Relaxed structures: Fm-3m Au(100) on Fm-3m SrTe(100)

5 cells of Au(100) on 2 of SrTe(100), with [031] along [001]; the film is strained by +2.7% and +2.7% in the plane and −5.2% along its normal. The learned potential PET-MAD placed the film on the substrate, for up to three pairs of terminations. DFT then relaxed up to 6 Å on each side of the interface, with the rest of the substrate held and the rest of the film rigid, and the same atoms of each slab alone.

The interface (Au30Sr12Te12), relaxed in r2SCAN+rVV10:
54
Lattice="4.723 4.723 0 -4.723 4.723 0 0 0 43.2" pbc="T T F"
Te 0.004 0.004 7.058
Te 0.004 4.727 7.058
Sr -2.355 2.364 7.185
Sr -2.355 7.087 7.185
Te -2.358 2.366 10.443
Te 2.365 2.366 10.443
Sr -4.716 4.728 10.4
Sr 0.007 4.728 10.4
Te 0 0 13.75
Sr -2.361 2.361 13.75
Sr 2.361 2.361 13.75
Te 0 4.723 13.75
Sr 0 0 17.09
Te -2.362 2.362 17.09
Te 2.361 2.361 17.09
Sr 0 4.723 17.09
Te 0.003 0.005 20.401
Sr -2.36 2.366 20.415
Sr 2.364 2.367 20.416
Te 0.001 4.728 20.429
Sr 0.001 0.007 23.711
Te -2.355 2.377 23.77
Te 2.362 2.375 23.771
Sr 0.004 4.741 23.778
Au 0.873 2.809 26.284
Au -1.952 3.895 26.284
Au 1.968 5.629 26.271
Au -0.861 6.727 26.272
Au 0.012 0.049 26.642
Au 0.01 4.771 28.172
Au -0.961 2.024 28.321
Au 2.753 3.806 28.315
Au -2.732 5.736 28.32
Au 0.969 7.51 28.314
Au 0.009 0.049 30.234
Au 0.94 2.881 30.258
Au -1.884 3.84 30.259
Au 1.899 5.702 30.259
Au -0.923 6.665 30.259
Au -0.936 1.938 32.195
Au 2.842 3.828 32.195
Au 0.009 4.772 32.195
Au -2.825 5.717 32.195
Au 0.953 7.606 32.195
Au 0.008 0.045 34.168
Au 0.953 2.879 34.168
Au -1.881 3.824 34.168
Au 1.897 5.713 34.168
Au -0.937 6.658 34.168
Au -0.934 1.935 36.1
Au 2.845 3.824 36.1
Au 0.011 4.769 36.1
Au -2.823 5.713 36.1
Au 0.955 7.603 36.1

The strained slab of Fm-3m Au(100) alone (Au30), relaxed in r2SCAN+rVV10:
30
Lattice="4.723 4.723 0 -4.723 4.723 0 0 0 23.04" pbc="T T F"
Au 0.016 0.057 6.631
Au 0.961 2.891 6.631
Au -1.873 3.836 6.631
Au 1.905 5.725 6.631
Au -0.928 6.67 6.631
Au -0.931 1.946 8.561
Au 2.847 3.835 8.561
Au 0.014 4.78 8.561
Au -2.82 5.724 8.561
Au 0.958 7.614 8.561
Au 0.013 0.058 10.537
Au 0.958 2.892 10.537
Au -1.876 3.837 10.537
Au 1.903 5.726 10.537
Au -0.931 6.671 10.537
Au -0.931 1.948 12.503
Au 2.848 3.837 12.503
Au 0.014 4.782 12.503
Au -2.82 5.726 12.503
Au 0.958 7.615 12.503
Au 0.013 0.055 14.476
Au 0.958 2.889 14.476
Au -1.876 3.833 14.476
Au 1.903 5.722 14.476
Au -0.931 6.667 14.476
Au -0.929 1.944 16.409
Au 2.85 3.834 16.409
Au 0.016 4.778 16.409
Au -2.818 5.723 16.409
Au 0.961 7.612 16.409
